Relaxed structures: P-4m2 CdZnTe2(100) [zincblende (110)] on Fd-3m C(110)

1 cell of CdZnTe2(100) on 3 of C(110), with [010] along [1-1-2]; the film is strained by −1.6% and −3.4% in the plane and +2.5% along its normal. The learned potential PET-MAD placed the film on the substrate, for up to three pairs of terminations. DFT then relaxed up to 6 Å on each side of the interface, with the rest of the substrate held and the rest of the film rigid, and the same atoms of each slab alone.

The strained slab of P-4m2 CdZnTe2(100) [zincblende (110)] alone (5 Cd, 10 Te and 5 Zn atoms), relaxed in r2SCAN+rVV10:
20
Lattice="2.5165 3.5588 0 -5.0329 3.5588 0 0 0 34.56" pbc="T T F"
Te -3.212 4.185 6.834
Zn -1.048 5.322 7.693
Cd 0.626 1.464 9.225
Te 0.457 4.253 9.499
Te -3.165 4.143 11.622
Zn -0.711 5.078 11.721
Cd 0.582 1.489 13.936
Te 0.434 4.264 13.935
Te -3.126 4.119 16.208
Zn -0.679 5.059 16.207
Cd 0.582 1.489 18.479
Te 0.434 4.264 18.478
Zn -0.679 5.059 20.749
Te -3.126 4.119 20.75
Cd 0.582 1.489 23.022
Te 0.434 4.264 23.021
Te -3.099 4.102 25.257
Zn -0.631 5.027 25.349
Cd 0.204 1.767 26.99
Te 0.256 4.4 27.726

The interface (66 C, 5 Cd, 6 H, 10 Te and 5 Zn atoms), relaxed in r2SCAN+rVV10:
92
Lattice="2.5165 3.5588 0 -5.0329 3.5588 0 0 0 50.4" pbc="T T F"
H -0.001 1.197 7.187
H -3.775 3.25 7.187
H -1.259 3.25 7.187
H 1.258 3.25 7.187
H -2.518 4.755 7.187
H -0.001 4.755 7.187
C -2.517 1.797 8.098
C 0 1.797 8.098
C -1.258 2.65 8.099
C 1.258 2.65 8.099
C -2.517 5.356 8.098
C -1.258 6.209 8.099
C 0 0.886 9.327
C -3.775 3.561 9.327
C -1.259 3.561 9.327
C 1.258 3.561 9.327
C -2.517 4.444 9.327
C 0 4.444 9.327
C 0 1.778 10.583
C -1.259 2.669 10.583
C 1.258 2.669 10.583
C -2.516 5.337 10.583
C 0 5.337 10.583
C -1.259 6.228 10.583
C 0 0.89 11.837
C -3.775 3.559 11.837
C -1.258 3.559 11.837
C 1.258 3.559 11.837
C -2.517 4.449 11.837
C 0 4.449 11.837
C -2.516 1.779 13.096
C 0 1.779 13.096
C -3.775 2.669 13.096
C -1.258 2.669 13.096
C 1.258 2.669 13.096
C -2.517 5.338 13.096
C 0 0.89 14.354
C -3.775 3.559 14.354
C -1.258 3.559 14.354
C 1.258 3.559 14.354
C -2.517 4.449 14.354
C 0 4.449 14.354
C -2.516 1.779 15.612
C 0 1.779 15.612
C -3.775 2.669 15.612
C -1.258 2.669 15.612
C 1.258 2.669 15.612
C -2.517 5.338 15.612
C 0 0.89 16.87
C -3.775 3.559 16.87
C -1.258 3.559 16.87
C 1.258 3.559 16.87
C -2.517 4.449 16.87
C 0 4.449 16.87
C -2.513 1.784 18.131
C -0.002 1.784 18.135
C -1.256 2.671 18.123
C 1.262 2.666 18.133
C -2.516 5.334 18.12
C -1.263 6.224 18.128
C 0.003 0.9 19.414
C -3.778 3.591 19.405
C -1.254 3.564 19.379
C 1.259 3.561 19.418
C -2.522 4.436 19.367
C 0 4.416 19.412
C -2.53 1.884 20.537
C -1.242 6.117 20.515
C 1.297 2.607 20.643
C -1.283 2.674 20.613
C -2.496 5.331 20.582
C -0.034 1.857 20.67
Cd -1.965 4.027 22.277
Te -0.41 0.387 22.391
Zn -1.692 1.198 24.657
Te -1.581 3.793 24.916
Te -0.543 0.426 27.01
Cd -2.948 4.804 27.16
Zn -1.598 1.199 29.326
Te -1.53 3.818 29.327
Te -0.486 0.404 31.597
Cd -2.854 4.746 31.598
Zn -1.598 1.199 33.869
Te -1.53 3.818 33.87
Te -0.486 0.404 36.14
Cd -2.854 4.746 36.141
Zn -1.598 1.199 38.411
Te -1.53 3.818 38.413
Te -0.418 0.364 40.6
Cd -2.754 4.685 40.814
Zn -1.932 1.44 42.394
Te -1.589 3.868 43.232

The strained slab of P-4m2 CdZnTe2(100) [zincblende (110)] alone (5 Cd, 10 Te and 5 Zn atoms), relaxed in r2SCAN+rVV10:
20
Lattice="2.5165 3.5588 0 -5.0329 3.5588 0 0 0 34.56" pbc="T T F"
Te -0.347 0.845 6.819
Cd -2.929 5.34 7.572
Zn -1.261 1.49 9.184
Te -1.214 4.125 9.317
Te -0.186 0.726 11.521
Cd -2.551 5.066 11.584
Zn -1.274 1.497 13.817
Te -1.206 4.116 13.818
Te -0.162 0.703 16.089
Cd -2.53 5.044 16.09
Zn -1.274 1.497 18.36
Te -1.206 4.116 18.361
Te -0.162 0.703 20.631
Cd -2.53 5.044 20.633
Zn -1.274 1.497 22.903
Te -1.206 4.116 22.904
Te -0.094 0.663 25.092
Cd -2.43 4.983 25.306
Zn -1.608 1.738 26.886
Te -1.265 4.166 27.723
